Relaxed point defects in BaMgSbF (P4/nmm)

Each is one defect in a periodic cell, named by the atoms that it adds and removes. Nearby atoms may have rearranged, and its site needn't be the most stable one. Unless it was free, the lattice is the bulk crystal's, which may come from another functional.

One F vacancy (Ba12F11Mg12Sb12, atomic moments summing to 0.3 μB), relaxed in r2SCAN:
47
Lattice="-4.6084 9.2167 0 -4.6084 0 -9.8253 -9.2167 -9.2167 0" pbc="T T T"
F -12.669 -5.752 -9.824
F -14.967 -3.483 -9.806
F -10.353 -3.446 -9.81
F -17.285 -1.169 -9.824
Ba -12.715 -8.069 -8.43
Ba -12.66 -3.465 -8.438
Ba -8.045 -3.458 -8.442
Ba -8.05 1.146 -8.448
Ba -12.599 1.153 -8.439
Ba -8.058 5.751 -8.437
Sb -10.351 -5.78 -6.66
Sb -14.966 -1.141 -6.664
Sb -5.758 -1.152 -6.624
Sb -10.356 -1.15 -6.633
Sb -10.354 3.446 -6.624
Sb -5.759 3.447 -6.624
Mg -12.658 -5.77 -4.928
Mg -10.356 -3.468 -4.932
Mg -8.062 -1.15 -4.9
Mg -12.663 -1.149 -4.918
Mg -14.958 1.147 -4.917
Mg -10.357 1.145 -4.896
Mg -5.76 1.147 -4.893
Mg -12.665 3.443 -4.915
Mg -8.057 3.448 -4.896
Mg -10.363 5.758 -4.909
Mg -5.751 5.765 -4.923
Mg -8.048 8.069 -4.926
Sb -12.656 -3.463 -3.21
Sb -8.066 -3.466 -3.195
Sb -12.655 1.145 -3.176
Sb -8.069 1.147 -3.16
Sb -3.44 1.151 -3.199
Sb -8.056 5.768 -3.198
Ba -10.361 -5.761 -1.379
Ba -10.363 -1.202 -1.367
Ba -5.75 -1.158 -1.379
Ba -10.354 3.503 -1.381
Ba -5.744 3.462 -1.384
Ba -5.752 8.057 -1.381
F -8.048 -1.168 -0.001
F -3.446 -1.155 -0.002
F -5.726 1.15 -0.018
F -1.155 1.144 -0.014
F -8.045 3.467 -0.004
F -3.449 3.457 0.001
F -5.745 5.754 0

One F vacancy (Ba24F23Mg24Sb24, charge +1), relaxed in r2SCAN:
95
Lattice="9.2167 -4.6084 -9.8253 9.2167 4.6084 9.8253 4.6084 -9.2167 9.8253" pbc="T T T"
Mg 10.37 -5.757 -4.924
Mg 8.051 -3.461 -4.894
Mg 12.67 -3.457 -4.916
Sb 10.383 -8.06 -3.213
Sb 5.752 -3.47 -3.185
Sb 10.367 -3.457 -3.198
Ba 3.456 -1.301 -1.466
Ba 12.678 -10.365 -1.379
Ba 8.065 -5.765 -1.376
Ba 12.671 -5.764 -1.372
Ba 8.058 -1.153 -1.369
Ba 12.672 -1.157 -1.375
F 12.677 -8.074 0.004
F 10.369 -5.771 -0.002
F 14.975 -5.767 0.006
F 8.054 -3.452 0.002
F 12.67 -3.461 0.006
F 17.286 -3.435 0.007
F 10.368 -1.161 -0.002
F 14.979 -1.157 -0.001
F 1.203 -1.102 0.005
F 5.709 -1.106 0.007
Ba 10.366 -8.074 1.372
Ba 14.97 -8.075 1.384
Ba 5.759 -3.459 1.375
Ba 10.366 -3.467 1.372
Ba 14.973 -3.461 1.381
Ba 14.822 -12.675 1.488
Sb 17.278 -10.417 3.14
Sb 3.454 -1.109 3.141
Sb 12.644 -10.361 3.224
Sb 8.062 -5.764 3.204
Sb 12.659 -5.781 3.21
Sb 17.278 -5.764 3.181
Sb 8.077 -1.151 3.196
Sb 12.67 -1.164 3.198
Sb 17.269 -1.155 3.2
Mg 10.35 -10.367 4.945
Mg 14.977 -10.377 4.905
Mg 8.063 -8.062 4.926
Mg 17.28 -8.078 4.879
Mg 5.763 -5.765 4.925
Mg 10.359 -5.769 4.931
Mg 14.978 -5.773 4.912
Mg 19.584 -5.768 4.906
Mg 8.063 -3.451 4.904
Mg 12.673 -3.472 4.914
Mg 17.281 -3.468 4.915
Mg 3.454 -3.449 4.872
Mg 10.376 -1.157 4.916
Mg 14.968 -1.167 4.92
Mg 5.757 -1.14 4.895
Mg 12.673 1.136 4.903
Mg 8.076 1.154 4.931
Mg 12.66 -8.065 4.957
Sb 14.988 -8.082 6.627
Sb 19.574 -8.076 6.626
Sb 10.366 -3.454 6.636
Sb 14.973 -3.467 6.633
Sb 5.751 -3.436 6.613
Sb 10.376 1.143 6.639
Sb 5.762 1.151 6.623
Sb 5.8 -8.064 6.691
Sb 10.325 -8.067 6.695
Ba 8.059 -5.604 8.349
Ba 12.667 -5.767 8.447
Ba 17.282 -5.76 8.436
Ba 12.672 -1.184 8.455
Ba 8.062 -1.123 8.456
Ba 8.069 3.468 8.457
F 12.696 -8.063 9.834
F 17.28 -8.061 9.823
F 21.861 -8.055 9.834
F 5.805 -5.811 9.827
F 10.319 -5.818 9.825
F 14.98 -5.773 9.816
F 19.588 -5.768 9.815
F 12.661 -3.48 9.832
F 17.281 -3.46 9.823
F 8.057 -3.428 9.825
F 10.37 -1.16 9.835
F 14.979 -1.163 9.827
F 12.668 1.123 9.83
Ba 15 -8.07 11.203
Ba 19.561 -8.067 11.206
Ba 10.364 -3.473 11.207
Ba 14.979 -3.47 11.197
Ba 10.367 1.155 11.209
Ba 10.517 -8.066 11.306
Sb 17.28 -5.764 13.038
Sb 12.696 -5.75 13.046
Sb 12.682 -1.169 13.023
Mg 10.364 -5.765 14.729
Mg 14.991 -5.756 14.766
Mg 12.682 -3.452 14.778
